Relaxed structures: I4/mcm CuAl2(110) on Pm-3m Ni3Si(100)

3 cells of CuAl2(110) on 5 of Ni3Si(100), with [001] along [011]; the film is strained by +2.1% and −3.8% in the plane and +0.9% along its normal. The learned potential PET-MAD placed the film on the substrate, for up to three pairs of terminations. DFT then relaxed up to 6 Å on each side of the interface, with the rest of the substrate held and the rest of the film rigid, and the same atoms of each slab alone.

The interface (36 Al, 18 Cu, 60 Ni and 20 Si atoms), relaxed in r2SCAN+rVV10:
134
Lattice="3.4579 3.4579 0 -10.3737 6.9158 0 0 0 38.4" pbc="T T F"
Ni -1.728 1.729 6.867
Ni 1.729 1.729 6.867
Ni -5.186 5.187 6.867
Ni -1.728 5.187 6.867
Ni -5.186 8.645 6.867
Si 0 0.001 7.001
Si -3.458 3.459 7.001
Si 0 3.459 7.001
Si -6.915 6.917 7.001
Si -3.458 6.917 7.001
Ni -0.001 1.73 8.616
Ni -5.187 3.46 8.617
Ni -1.729 3.46 8.617
Ni 1.728 3.46 8.617
Ni -6.917 5.188 8.616
Ni -3.459 5.188 8.616
Ni -0.001 5.188 8.616
Ni -8.645 6.918 8.617
Ni -5.187 6.918 8.617
Ni -6.917 8.646 8.616
Ni -1.73 1.729 10.346
Ni 1.728 1.729 10.346
Ni -5.188 5.187 10.346
Ni -1.73 5.187 10.346
Ni -5.188 8.645 10.346
Si -3.456 3.458 10.36
Si 0.002 3.458 10.36
Si -10.372 6.916 10.36
Si -6.914 6.916 10.36
Si -3.456 6.916 10.36
Ni 0 1.729 12.067
Ni -5.187 3.458 12.067
Ni -1.729 3.458 12.067
Ni 1.729 3.458 12.067
Ni -6.916 5.187 12.067
Ni -3.458 5.187 12.067
Ni 0 5.187 12.067
Ni -8.645 6.916 12.067
Ni -5.187 6.916 12.067
Ni -6.916 8.645 12.067
Si 0 0 13.796
Ni -1.729 1.729 13.796
Ni 1.729 1.729 13.796
Si -3.458 3.458 13.796
Si 0 3.458 13.796
Ni -5.187 5.187 13.796
Ni -1.729 5.187 13.796
Si -6.916 6.916 13.796
Si -3.458 6.916 13.796
Ni -5.187 8.645 13.796
Ni 0.002 1.73 15.457
Ni -5.201 3.481 15.524
Ni 1.727 3.455 15.457
Ni -6.893 5.176 15.522
Ni -3.481 5.199 15.524
Ni -8.636 6.908 15.549
Ni -5.173 6.894 15.523
Ni -6.908 8.634 15.549
Ni -1.736 3.468 15.569
Ni -0.01 5.195 15.568
Si -0.026 0.026 17.214
Ni -1.636 1.634 17.2
Ni 1.66 1.798 17.198
Si 0.029 3.428 17.23
Si -3.502 3.501 17.236
Ni -1.83 5.288 17.246
Si -6.874 6.875 17.249
Ni -5.11 8.569 17.213
Ni -5.193 5.192 17.355
Si -3.462 6.92 17.435
Ni -1.719 3.428 18.746
Ni 0.029 5.175 18.747
Ni -8.673 6.923 18.776
Ni -6.921 8.674 18.774
Ni 0.027 1.751 19.074
Ni 1.705 3.427 19.076
Ni -7.02 5.229 19.141
Ni -5.228 7.021 19.14
Ni -5.094 3.418 19.16
Ni -3.418 5.096 19.159
Al -1.848 1.847 20.546
Al -1.288 4.746 20.613
Al -6.824 10.281 20.59
Al -5.433 5.434 20.726
Al -7.394 7.397 20.662
Al -3.199 6.657 20.792
Al 0.851 2.602 21.35
Al -4.955 8.414 21.45
Al -3.716 3.719 21.541
Cu -1.447 3.185 22.627
Cu 0.274 4.905 22.628
Cu -8.936 7.216 22.647
Cu -7.22 8.939 22.647
Cu -6.067 4.352 22.852
Cu -4.352 6.073 22.851
Al -0.874 0.88 23.403
Al -2.011 5.469 23.458
Al -6.668 6.67 23.503
Al -2.781 2.783 24.786
Al -0.088 3.544 24.779
Al -8.581 8.582 24.791
Al -5.884 9.34 24.791
Al -4.665 4.667 24.891
Al -3.997 7.459 24.895
Al -0.875 0.875 26.164
Al -2.028 5.486 26.164
Al -6.638 6.638 26.164
Cu -1.451 3.182 26.951
Cu -6.062 4.334 26.951
Cu 0.277 4.911 26.952
Cu -4.333 6.064 26.952
Cu -8.944 7.216 26.952
Cu -7.214 8.945 26.951
Al 0.855 2.606 27.721
Al -3.756 3.758 27.721
Al -4.909 8.369 27.721
Al -1.846 1.84 29.057
Al -1.061 4.514 29.057
Al -5.672 5.667 29.057
Al -2.998 6.451 29.057
Al -7.609 7.603 29.057
Al -6.825 10.277 29.057
Al 0.848 2.601 30.454
Al -3.762 3.754 30.454
Al -4.915 8.364 30.454
Cu -1.456 3.178 31.179
Cu -6.066 4.331 31.179
Cu 0.274 4.907 31.183
Cu -4.336 6.06 31.183
Cu -8.947 7.213 31.183
Cu -7.219 8.941 31.179
Al -0.878 0.874 31.607
Al -2.031 5.484 31.607
Al -6.641 6.637 31.607

The strained slab of I4/mcm CuAl2(110) alone (36 Al and 18 Cu atoms), relaxed in r2SCAN+rVV10:
54
Lattice="3.4579 3.4579 0 -10.3737 6.9158 0 0 0 25.6" pbc="T T F"
Al -1.833 1.835 7.284
Al -1.064 4.523 7.283
Al -5.674 5.675 7.279
Al -2.986 6.447 7.281
Al -7.597 7.599 7.285
Al -6.827 10.287 7.282
Al -3.752 3.76 8.54
Al -4.905 8.371 8.538
Al 0.858 2.607 8.552
Cu -1.449 3.183 9.435
Cu -6.058 4.335 9.434
Cu 0.278 4.914 9.435
Cu -4.332 6.066 9.434
Cu -8.942 7.218 9.435
Cu -7.21 8.945 9.435
Al -0.875 0.876 10.165
Al -2.028 5.487 10.164
Al -6.638 6.638 10.164
Al -0.087 3.555 11.547
Al -4.698 4.708 11.547
Al -3.955 7.421 11.549
Al -5.851 9.318 11.548
Al -2.802 2.811 11.551
Al -8.566 8.574 11.55
Al -0.865 0.876 12.879
Al -2.018 5.487 12.879
Al -6.628 6.64 12.879
Cu -1.441 3.183 13.665
Cu -6.051 4.335 13.665
Cu 0.288 4.912 13.666
Cu -4.323 6.065 13.666
Cu -8.933 7.217 13.666
Cu -7.204 8.946 13.665
Al 0.865 2.607 14.435
Al -3.746 3.759 14.435
Al -4.898 8.37 14.435
Al -1.836 1.841 15.771
Al -1.051 4.515 15.771
Al -5.662 5.668 15.771
Al -2.988 6.452 15.771
Al -7.599 7.604 15.771
Al -6.814 10.278 15.771
Al 0.859 2.602 17.168
Al -3.752 3.755 17.168
Al -4.904 8.366 17.168
Cu -1.445 3.179 17.893
Cu -6.056 4.332 17.893
Cu 0.285 4.909 17.897
Cu -4.326 6.061 17.897
Cu -8.937 7.214 17.897
Cu -7.208 8.942 17.893
Al -0.868 0.875 18.321
Al -2.02 5.485 18.321
Al -6.631 6.638 18.321

The interface (36 Al, 18 Cu, 60 Ni and 20 Si atoms), relaxed in r2SCAN+rVV10:
134
Lattice="3.4579 3.4579 0 -10.3737 6.9158 0 0 0 38.4" pbc="T T F"
Ni -1.728 1.729 6.808
Ni 1.729 1.729 6.808
Ni -5.186 5.187 6.808
Ni -1.728 5.187 6.808
Ni -5.186 8.645 6.808
Si 0 0.001 6.942
Si -3.458 3.459 6.942
Si 0 3.459 6.942
Si -6.915 6.917 6.942
Si -3.458 6.917 6.942
Ni -0.001 1.73 8.557
Ni -5.187 3.46 8.558
Ni -1.729 3.46 8.558
Ni 1.728 3.46 8.558
Ni -6.917 5.188 8.557
Ni -3.459 5.188 8.557
Ni -0.001 5.188 8.557
Ni -8.645 6.918 8.558
Ni -5.187 6.918 8.558
Ni -6.917 8.646 8.557
Ni -1.73 1.729 10.287
Ni 1.728 1.729 10.287
Si -3.456 3.458 10.302
Si 0.002 3.458 10.302
Ni -5.188 5.187 10.287
Ni -1.73 5.187 10.287
Si -10.372 6.916 10.302
Si -6.914 6.916 10.302
Si -3.456 6.916 10.302
Ni -5.188 8.645 10.287
Ni 0 1.729 12.008
Ni -5.187 3.458 12.008
Ni -1.729 3.458 12.008
Ni 1.729 3.458 12.008
Ni -6.916 5.187 12.008
Ni -3.458 5.187 12.008
Ni 0 5.187 12.008
Ni -8.645 6.916 12.008
Ni -5.187 6.916 12.008
Ni -6.916 8.645 12.008
Si 0 0 13.737
Ni -1.729 1.729 13.737
Ni 1.729 1.729 13.737
Si -3.458 3.458 13.737
Si 0 3.458 13.737
Ni -5.187 5.187 13.737
Ni -1.729 5.187 13.737
Si -6.916 6.916 13.737
Si -3.458 6.916 13.737
Ni -5.187 8.645 13.737
Ni -1.73 6.915 15.436
Ni -6.917 8.646 15.432
Ni 0.001 1.77 15.465
Ni -1.693 3.458 15.461
Ni 1.718 3.491 15.46
Ni -6.967 5.117 15.513
Ni -3.481 5.232 15.481
Ni 0.029 5.178 15.461
Ni -8.602 6.896 15.484
Ni -5.258 6.865 15.511
Si 0.009 0.048 16.963
Si -3.413 3.475 16.967
Ni 1.754 1.78 17.148
Ni -1.689 5.205 17.147
Ni -1.719 1.744 17.335
Si 0.071 3.538 17.305
Ni -5.286 5.064 17.265
Si -6.938 6.931 17.276
Si -3.446 6.895 17.283
Ni -5.313 8.547 17.261
Ni -3.403 4.925 18.694
Ni -8.915 6.973 18.677
Ni -0.229 5.827 18.847
Ni 2.36 3.251 18.853
Ni -7.061 5.441 18.959
Ni -4.95 6.785 18.956
Ni 0.156 1.984 19.058
Ni -1.486 3.605 19.066
Ni -2.113 7.156 19.646
Ni -6.689 8.286 19.659
Al 0.906 4.389 20.193
Al -3.78 5.558 20.792
Al -8.311 6.636 20.79
Cu -0.24 0.358 21.043
Cu 1.561 2.078 21.002
Cu -3.143 3.253 21.031
Cu -1.419 5.047 20.993
Cu -6.048 6.08 21.149
Cu -4.336 7.824 21.142
Al -0.792 2.703 21.659
Al -5.459 3.793 22.064
Al -6.617 8.415 22.074
Al 1.822 3.456 23.157
Al -2.727 4.551 23.19
Al -0.055 5.321 23.157
Al -9.322 7.689 23.194
Al -7.413 5.724 23.282
Al -4.689 6.457 23.283
Al -0.842 2.663 24.443
Al -5.457 3.795 24.675
Al -6.625 8.42 24.68
Cu -0.29 0.372 25.323
Cu 1.434 2.091 25.332
Cu -3.132 3.214 25.331
Cu -1.413 4.939 25.326
Cu -6.04 6.103 25.367
Cu -4.315 7.836 25.373
Al 0.878 4.381 26.142
Al -3.733 5.534 26.142
Al -8.343 6.687 26.142
Al 0.092 1.703 27.47
Al -1.804 3.601 27.473
Al -6.415 4.753 27.473
Al -1.06 6.313 27.47
Al -5.671 7.466 27.47
Al -7.567 9.364 27.473
Al 0.868 4.381 28.859
Al -3.743 5.534 28.859
Al -8.353 6.687 28.859
Cu -0.284 0.35 29.588
Cu 1.448 2.077 29.588
Cu -3.162 3.23 29.588
Cu -1.436 4.961 29.588
Cu -6.047 6.113 29.588
Cu -4.315 7.84 29.588
Al -0.858 2.654 30.471
Al -5.469 3.807 30.471
Al -6.621 8.417 30.471
Al 1.831 3.417 31.742
Al -2.779 4.57 31.742
Al -0.091 5.34 31.738
Al -7.39 5.723 31.742
Al -4.701 6.493 31.738
Al -9.312 7.645 31.738

The strained slab of I4/mcm CuAl2(110) alone (36 Al and 18 Cu atoms), relaxed in r2SCAN+rVV10:
54
Lattice="3.4579 3.4579 0 -10.3737 6.9158 0 0 0 25.6" pbc="T T F"
Al 0.876 4.387 7.234
Al -3.734 5.54 7.233
Al -8.345 6.693 7.233
Cu -0.276 0.353 7.698
Cu 1.452 2.082 7.702
Cu -3.158 3.234 7.7
Cu -1.429 4.963 7.7
Cu -6.039 6.116 7.699
Cu -4.31 7.845 7.7
Al -0.853 2.658 8.428
Al -5.463 3.811 8.428
Al -6.616 8.421 8.428
Al 1.835 3.43 9.82
Al -2.776 4.582 9.82
Al -0.08 5.345 9.82
Al -7.386 5.735 9.82
Al -4.691 6.497 9.82
Al -9.301 7.65 9.82
Al -0.852 2.659 11.151
Al -5.462 3.812 11.151
Al -6.615 8.422 11.151
Cu -0.275 0.353 11.934
Cu 1.453 2.083 11.94
Cu -3.158 3.236 11.94
Cu -1.428 4.964 11.934
Cu -6.038 6.117 11.934
Cu -4.31 7.846 11.94
Al 0.878 4.389 12.718
Al -3.732 5.542 12.718
Al -8.343 6.694 12.718
Al 0.093 1.711 14.045
Al -1.804 3.609 14.048
Al -6.414 4.761 14.048
Al -1.06 6.321 14.045
Al -5.67 7.474 14.045
Al -7.567 9.372 14.048
Al 0.868 4.389 15.435
Al -3.742 5.542 15.435
Al -8.353 6.694 15.435
Cu -0.283 0.358 16.163
Cu 1.449 2.085 16.163
Cu -3.162 3.238 16.163
Cu -1.436 4.968 16.163
Cu -6.046 6.121 16.163
Cu -4.315 7.848 16.163
Al -0.858 2.662 17.046
Al -5.468 3.814 17.046
Al -6.621 8.425 17.046
Al 1.832 3.425 18.317
Al -2.779 4.578 18.317
Al -0.09 5.348 18.314
Al -7.389 5.73 18.317
Al -4.701 6.5 18.314
Al -9.311 7.653 18.314
